Relaxed point defects in TbThAl4 (F-43m)

Each is one defect in a periodic cell, named by the atoms that it adds and removes. Nearby atoms may have rearranged, and its site needn't be the most stable one. Unless it was free, the lattice is the bulk crystal's, which may come from another functional.

One interstitial H atom (Al8HTb2Th2), relaxed in r2SCAN with the lattice free:
13
Lattice="-3.9857 0.0355 3.993 4.0029 -0.0086 4.0103 -0.0442 7.9572 0.0271" pbc="T T T"
Th 1.938 1.942 2.043
H 0.015 5.489 2.498
Al -1.04 0.963 3.054
Al 2.945 4.931 3.066
Al 0.963 6.98 3.134
Tb -0.007 3.961 4.009
Tb 3.92 7.947 4.045
Al 2.96 2.913 5.041
Al -3.014 4.911 4.986
Al 0.958 0.979 5.057
Al -1.086 6.939 5.086
Th 1.911 5.941 6.072
Al 0.95 2.931 7.036
